Relaxed structures from a DFT study of Ir(CH3C(O)CHC(CH2)O)(CO)2 adsorbed on Al/Ir-terminated IrAl(110)

They can include metastable forms and reference structures, such as a clean host or a free molecule. Learned potentials proposed many of the starting structures, and made any amorphous part.

A slab (Al56C7H6Ir57O4), relaxed in rev-vdW-DF2 with the first 56 atoms held:
130
Lattice="14.7277 0 0 -4.9092 12.1497 0 0 0 25" pbc="T T F"
Al 3.682 0 6
Al 11.046 0 6
Ir 1.227 0.868 6
Ir 8.591 0.868 6
Al 6.137 1.736 6
Al 13.5 1.736 6
Ir 3.682 2.603 6
Ir 11.046 2.603 6
Al 1.227 3.471 6
Al 8.591 3.471 6
Ir -1.227 4.339 6
Ir 6.137 4.339 6
Al 3.682 5.207 6
Al 11.046 5.207 6
Ir 1.227 6.075 6
Ir 8.591 6.075 6
Al -1.227 6.943 6
Al 6.137 6.943 6
Ir 3.682 7.811 6
Ir 11.046 7.811 6
Al 1.227 8.678 6
Al 8.591 8.678 6
Ir -1.227 9.546 6
Ir 6.137 9.546 6
Al -3.682 10.414 6
Al 3.682 10.414 6
Ir 1.227 11.282 6
Ir 8.591 11.282 6
Al 0 0 8.126
Al 7.364 0 8.126
Ir 4.909 0.868 8.126
Ir 12.273 0.868 8.126
Al 2.455 1.736 8.126
Al 9.819 1.736 8.126
Ir 0 2.603 8.126
Ir 7.364 2.603 8.126
Al 4.909 3.471 8.126
Al 12.273 3.471 8.126
Ir 2.455 4.339 8.126
Ir 9.819 4.339 8.126
Al 0 5.207 8.126
Al 7.364 5.207 8.126
Ir -2.455 6.075 8.126
Ir 4.909 6.075 8.126
Al 2.455 6.943 8.126
Al 9.819 6.943 8.126
Ir 0 7.811 8.126
Ir 7.364 7.811 8.126
Al -2.455 8.678 8.126
Al 4.909 8.678 8.126
Ir 2.455 9.546 8.126
Ir 9.819 9.546 8.126
Al 0 10.414 8.126
Al 7.364 10.414 8.126
Ir -2.455 11.282 8.126
Ir 4.909 11.282 8.126
Ir 1.223 0.88 10.196
Ir 8.586 0.87 10.24
Ir 3.685 2.6 10.197
Ir 11.04 2.624 10.241
Ir -1.233 4.34 10.194
Ir 6.154 4.294 10.235
Ir 1.219 6.072 10.19
Ir 8.619 6.054 10.217
Ir 3.669 7.813 10.187
Ir 11.051 7.821 10.192
Ir -1.228 9.557 10.19
Ir 6.112 9.569 10.191
Ir 1.229 11.289 10.199
Ir 8.576 11.324 10.208
Al 3.681 0.004 10.26
Al 6.133 1.727 10.301
Al 13.502 1.744 10.298
Al 1.227 3.474 10.259
Al 8.591 3.472 10.252
Al 3.669 5.202 10.257
Al 11.058 5.227 10.28
Al 6.13 6.942 10.255
Al -1.226 6.951 10.259
Al 1.212 8.673 10.26
Al 8.593 8.688 10.251
Al -3.678 10.428 10.259
Al 3.664 10.403 10.282
Al 6.141 12.145 10.306
Ir 7.349 7.844 12.246
Ir 4.885 0.857 12.285
Al 9.852 1.693 12.297
Ir 0.021 2.632 12.284
Ir 2.432 4.345 12.272
Ir -2.435 6.109 12.273
Ir 4.858 6.082 12.26
Ir -0.02 7.812 12.273
Ir 2.403 9.511 12.271
Ir 9.837 9.576 12.262
Ir -2.446 11.3 12.271
Ir 12.271 0.822 12.435
Al 12.314 3.513 12.412
Ir 9.735 4.469 12.417
Al 7.266 5.316 12.429
Al 4.884 8.643 12.441
Al 7.395 10.38 12.382
Ir 4.87 11.24 12.397
Al 0.035 0.021 12.484
Al 2.449 1.745 12.523
Ir 7.347 2.686 12.489
Al 4.84 3.478 12.488
Al 0.009 5.236 12.536
Al 2.41 6.928 12.535
Al 9.825 7.044 12.469
Al -2.442 8.713 12.533
Al -0.029 10.395 12.535
Al 2.407 12.114 12.451
C 9.504 4.737 14.376
Ir 9.368 2.713 14.458
C 7.297 2.761 14.473
C 11.675 0.525 14.633
C 5.089 10.783 14.568
C 10.26 0.036 14.747
H 5.921 10.106 14.797
H 7.469 11.885 14.927
H 4.14 10.454 14.998
O 9.289 0.792 15.188
C 12.031 1.79 15.212
O 11.232 2.795 15.31
O 9.485 5.515 15.272
O 6.622 2.8 15.444
H 14.09 1.219 15.536
H -0.958 2.982 15.633
C 13.371 1.983 15.854
H 13.232 1.91 16.947

A slab (Al56C7H6Ir57O4), relaxed in rev-vdW-DF2 with the first 56 atoms held:
130
Lattice="14.7277 0 0 -4.9092 12.1497 0 0 0 25" pbc="T T F"
Al 3.682 0 6
Al 11.046 0 6
Ir 1.227 0.868 6
Ir 8.591 0.868 6
Al 6.137 1.736 6
Al 13.5 1.736 6
Ir 3.682 2.603 6
Ir 11.046 2.603 6
Al 1.227 3.471 6
Al 8.591 3.471 6
Ir -1.227 4.339 6
Ir 6.137 4.339 6
Al 3.682 5.207 6
Al 11.046 5.207 6
Ir 1.227 6.075 6
Ir 8.591 6.075 6
Al -1.227 6.943 6
Al 6.137 6.943 6
Ir 3.682 7.811 6
Ir 11.046 7.811 6
Al 1.227 8.678 6
Al 8.591 8.678 6
Ir -1.227 9.546 6
Ir 6.137 9.546 6
Al -3.682 10.414 6
Al 3.682 10.414 6
Ir 1.227 11.282 6
Ir 8.591 11.282 6
Al 0 0 8.126
Al 7.364 0 8.126
Ir 4.909 0.868 8.126
Ir 12.273 0.868 8.126
Al 2.455 1.736 8.126
Al 9.819 1.736 8.126
Ir 0 2.603 8.126
Ir 7.364 2.603 8.126
Al 4.909 3.471 8.126
Al 12.273 3.471 8.126
Ir 2.455 4.339 8.126
Ir 9.819 4.339 8.126
Al 0 5.207 8.126
Al 7.364 5.207 8.126
Ir -2.455 6.075 8.126
Ir 4.909 6.075 8.126
Al 2.455 6.943 8.126
Al 9.819 6.943 8.126
Ir 0 7.811 8.126
Ir 7.364 7.811 8.126
Al -2.455 8.678 8.126
Al 4.909 8.678 8.126
Ir 2.455 9.546 8.126
Ir 9.819 9.546 8.126
Al 0 10.414 8.126
Al 7.364 10.414 8.126
Ir -2.455 11.282 8.126
Ir 4.909 11.282 8.126
Ir 1.251 0.854 10.22
Ir 8.605 0.863 10.189
Al 13.502 1.733 10.242
Ir 11.05 2.603 10.193
Al 8.608 3.481 10.233
Ir -1.24 4.348 10.187
Ir 6.113 4.368 10.227
Al 3.671 5.197 10.241
Ir 1.211 6.077 10.164
Ir 8.583 6.078 10.198
Al -1.242 6.948 10.232
Ir 3.714 7.774 10.224
Ir 11.03 7.815 10.192
Ir 6.14 9.541 10.197
Ir -1.252 9.582 10.227
Al 3.687 10.42 10.235
Ir 1.207 11.305 10.197
Ir 8.595 11.283 10.196
Al 11.053 -0.001 10.271
Al 6.157 1.727 10.28
Ir 3.689 2.575 10.262
Al 1.21 3.465 10.25
Al 11.042 5.21 10.269
Al 6.137 6.941 10.318
Al 1.218 8.695 10.266
Al 8.582 8.679 10.25
Al -3.69 10.42 10.293
Al -1.227 12.142 10.322
Ir -0.054 2.61 12.247
Ir 7.482 2.627 12.242
Ir 2.402 4.456 12.244
Ir -0.059 7.795 12.235
Ir 2.516 9.563 12.237
Ir 12.292 0.886 12.266
Ir 9.82 4.329 12.27
Ir -2.45 6.095 12.264
Ir 7.391 7.831 12.288
Ir 9.768 9.527 12.274
Ir 4.917 11.265 12.269
Ir 5.013 0.743 12.399
Al 5.059 3.352 12.364
Al 2.352 7.024 12.43
Al -2.497 8.701 12.425
Ir -2.448 11.337 12.407
Al 0.002 0.001 12.467
Al 9.874 1.714 12.538
Al 12.25 3.499 12.52
Al -0.025 5.203 12.503
Al 7.383 5.243 12.479
Ir 4.79 6.056 12.46
Al 9.834 6.919 12.518
Al 4.943 8.683 12.511
Al 7.353 10.447 12.527
Al 2.519 12.147 12.469
Al 2.366 1.916 12.611
Al 0.128 10.309 12.779
C 3.804 0.927 14.422
O 3.059 2.095 14.389
Ir 3.96 4.14 14.379
C 4.299 6.125 14.438
C -2.012 11.896 14.53
C 5.199 0.903 14.628
O -0.314 10.182 14.575
C -1.548 10.568 14.799
H 5.696 1.834 14.893
H 1.963 0.003 15.039
H 5.631 0 15.056
O 4.208 6.934 15.305
H -2.243 8.589 15.298
C -2.39 9.633 15.616
H -3.456 9.892 15.59
C 5.124 3.957 15.851
O 5.885 3.885 16.72
H -2.029 9.698 16.658

A slab (Al56C7H6Ir57O4), relaxed in rev-vdW-DF2 with the first 56 atoms held:
130
Lattice="14.7277 0 0 -4.9092 12.1497 0 0 0 25" pbc="T T F"
Al 3.682 0 6
Al 11.046 0 6
Ir 1.227 0.868 6
Ir 8.591 0.868 6
Al 6.137 1.736 6
Al 13.5 1.736 6
Ir 3.682 2.603 6
Ir 11.046 2.603 6
Al 1.227 3.471 6
Al 8.591 3.471 6
Ir -1.227 4.339 6
Ir 6.137 4.339 6
Al 3.682 5.207 6
Al 11.046 5.207 6
Ir 1.227 6.075 6
Ir 8.591 6.075 6
Al -1.227 6.943 6
Al 6.137 6.943 6
Ir 3.682 7.811 6
Ir 11.046 7.811 6
Al 1.227 8.678 6
Al 8.591 8.678 6
Ir -1.227 9.546 6
Ir 6.137 9.546 6
Al -3.682 10.414 6
Al 3.682 10.414 6
Ir 1.227 11.282 6
Ir 8.591 11.282 6
Al 0 0 8.126
Al 7.364 0 8.126
Ir 4.909 0.868 8.126
Ir 12.273 0.868 8.126
Al 2.455 1.736 8.126
Al 9.819 1.736 8.126
Ir 0 2.603 8.126
Ir 7.364 2.603 8.126
Al 4.909 3.471 8.126
Al 12.273 3.471 8.126
Ir 2.455 4.339 8.126
Ir 9.819 4.339 8.126
Al 0 5.207 8.126
Al 7.364 5.207 8.126
Ir -2.455 6.075 8.126
Ir 4.909 6.075 8.126
Al 2.455 6.943 8.126
Al 9.819 6.943 8.126
Ir 0 7.811 8.126
Ir 7.364 7.811 8.126
Al -2.455 8.678 8.126
Al 4.909 8.678 8.126
Ir 2.455 9.546 8.126
Ir 9.819 9.546 8.126
Al 0 10.414 8.126
Al 7.364 10.414 8.126
Ir -2.455 11.282 8.126
Ir 4.909 11.282 8.126
Ir 1.235 0.871 10.189
Ir 8.588 0.861 10.177
Al 6.118 1.721 10.232
Ir 3.68 2.614 10.197
Ir 11.031 2.628 10.201
Al 1.226 3.48 10.248
Ir -1.243 4.38 10.198
Ir 6.115 4.366 10.214
Ir 1.231 6.077 10.208
Ir 3.701 7.769 10.224
Ir 11.051 7.783 10.217
Ir -1.229 9.536 10.198
Ir 6.153 9.532 10.201
Al -3.669 10.419 10.238
Ir 1.221 11.276 10.187
Ir 8.596 11.299 10.184
Al 11.044 0.003 10.251
Al 13.511 1.749 10.261
Al 8.595 3.458 10.278
Al 3.677 5.203 10.318
Al 11.026 5.203 10.317
Ir 8.591 6.103 10.287
Al -1.225 6.949 10.296
Al 6.133 6.935 10.264
Al 1.221 8.671 10.25
Al 8.612 8.707 10.267
Al 3.676 10.408 10.259
Al -1.229 12.148 10.271
Ir 7.302 2.508 12.236
Ir 9.866 9.62 12.248
Ir 4.916 0.859 12.271
Ir 12.277 0.873 12.261
Ir 0.048 2.62 12.261
Ir 2.425 4.314 12.29
Al 7.431 5.042 12.299
Ir 0.017 7.831 12.284
Ir 2.407 9.537 12.258
Ir -2.47 11.276 12.27
Ir 4.896 11.287 12.26
Al 9.794 1.657 12.448
Al 12.37 3.42 12.412
Ir 9.904 4.178 12.44
Ir 12.225 6.03 12.397
Ir 7.268 7.989 12.367
Al 0.01 0.053 12.529
Al 2.472 1.7 12.53
Al 4.868 3.439 12.484
Al -0.019 5.226 12.505
Ir 4.94 6.111 12.48
Al 2.45 6.924 12.516
Al -2.438 8.673 12.478
Al 4.797 8.748 12.454
Al -0.026 10.437 12.528
Al 7.379 10.514 12.455
Al 2.437 12.096 12.537
Al 9.767 7.092 12.558
C 7.105 8.234 14.314
C 10.257 5.461 14.446
Ir 7.211 6.214 14.403
O 9.401 6.522 14.389
C 11.686 5.836 14.501
C 5.198 6.106 14.534
C 9.811 4.126 14.738
H 10.62 3.451 15.028
H 12.299 5.058 14.973
H 11.815 6.786 15.034
C 8.553 3.735 15.343
O 7.047 8.959 15.255
O 7.484 4.423 15.401
O 4.497 6.056 15.49
H 9.222 1.696 15.629
H 7.496 2.009 16.035
C 8.514 2.417 16.059
H 8.795 2.578 17.114

A slab (Al56C7H6Ir57O4), relaxed in rev-vdW-DF2 with the first 56 atoms held:
130
Lattice="14.7277 0 0 -4.9092 12.1497 0 0 0 25" pbc="T T F"
Al 3.682 0 6
Al 11.046 0 6
Ir 1.227 0.868 6
Ir 8.591 0.868 6
Al 6.137 1.736 6
Al 13.5 1.736 6
Ir 3.682 2.603 6
Ir 11.046 2.603 6
Al 1.227 3.471 6
Al 8.591 3.471 6
Ir -1.227 4.339 6
Ir 6.137 4.339 6
Al 3.682 5.207 6
Al 11.046 5.207 6
Ir 1.227 6.075 6
Ir 8.591 6.075 6
Al -1.227 6.943 6
Al 6.137 6.943 6
Ir 3.682 7.811 6
Ir 11.046 7.811 6
Al 1.227 8.678 6
Al 8.591 8.678 6
Ir -1.227 9.546 6
Ir 6.137 9.546 6
Al -3.682 10.414 6
Al 3.682 10.414 6
Ir 1.227 11.282 6
Ir 8.591 11.282 6
Al 0 0 8.126
Al 7.364 0 8.126
Ir 4.909 0.868 8.126
Ir 12.273 0.868 8.126
Al 2.455 1.736 8.126
Al 9.819 1.736 8.126
Ir 0 2.603 8.126
Ir 7.364 2.603 8.126
Al 4.909 3.471 8.126
Al 12.273 3.471 8.126
Ir 2.455 4.339 8.126
Ir 9.819 4.339 8.126
Al 0 5.207 8.126
Al 7.364 5.207 8.126
Ir -2.455 6.075 8.126
Ir 4.909 6.075 8.126
Al 2.455 6.943 8.126
Al 9.819 6.943 8.126
Ir 0 7.811 8.126
Ir 7.364 7.811 8.126
Al -2.455 8.678 8.126
Al 4.909 8.678 8.126
Ir 2.455 9.546 8.126
Ir 9.819 9.546 8.126
Al 0 10.414 8.126
Al 7.364 10.414 8.126
Ir -2.455 11.282 8.126
Ir 4.909 11.282 8.126
Ir 8.622 0.836 10.194
Ir 1.227 0.862 10.19
Ir 3.681 2.602 10.189
Ir 11.052 2.603 10.193
Ir -1.222 4.34 10.19
Ir 6.113 4.378 10.227
Ir 1.234 6.079 10.207
Ir 8.6 6.069 10.188
Al -1.236 6.937 10.246
Ir 11.044 7.813 10.19
Al 8.6 8.687 10.237
Ir -1.231 9.543 10.19
Ir 6.113 9.562 10.215
Ir 1.233 11.261 10.192
Ir 8.587 11.285 10.193
Al 11.061 0.009 10.287
Al 6.141 1.737 10.257
Al 13.507 1.74 10.256
Al 1.22 3.462 10.257
Al 8.599 3.466 10.252
Al 3.672 5.203 10.265
Al 11.052 5.208 10.265
Al 6.151 6.948 10.29
Ir 3.696 7.793 10.304
Al 1.221 8.675 10.297
Al -3.684 10.412 10.265
Al 3.67 10.399 10.317
Al -1.235 12.144 10.255
Ir 7.449 7.84 12.249
Ir 4.884 0.848 12.261
Ir 12.315 0.9 12.274
Ir -0.004 2.595 12.27
Ir 7.385 2.617 12.251
Ir 2.452 4.299 12.252
Ir 9.843 4.329 12.27
Ir -2.446 6.081 12.267
Ir -0.073 7.778 12.268
Ir 9.812 9.539 12.268
Ir -2.468 11.282 12.27
Al 7.331 0.082 12.379
Al 4.919 3.378 12.448
Al 7.458 5.203 12.444
Ir 2.363 9.645 12.396
Al 7.392 10.449 12.449
Ir 4.9 11.317 12.378
Al 2.428 1.709 12.519
Al 9.841 1.755 12.488
Al 12.294 3.495 12.528
Al -0.026 5.175 12.506
Ir 4.992 5.968 12.471
Al 2.352 6.949 12.461
Al 9.866 6.935 12.531
Al 5.028 8.637 12.48
Al -2.492 8.682 12.524
Al -0.069 10.403 12.454
Al -4.899 12.144 12.524
C 5.407 5.829 14.376
O 4.615 8.623 14.405
C 3.998 9.835 14.502
C 4.865 10.988 14.553
Ir 3.585 6.809 14.692
C 2.57 9.942 14.683
H 5.857 10.754 14.948
H 2.247 10.972 14.864
H 4.421 11.859 15.043
C 2.813 5.213 15.183
O 6.15 5.517 15.249
C 1.777 9.012 15.436
H 0.168 10.455 15.62
O 2.354 4.265 15.661
O 2.103 7.814 15.724
H -0.309 8.73 15.782
C 0.469 9.473 16.007
H 0.561 9.534 17.104
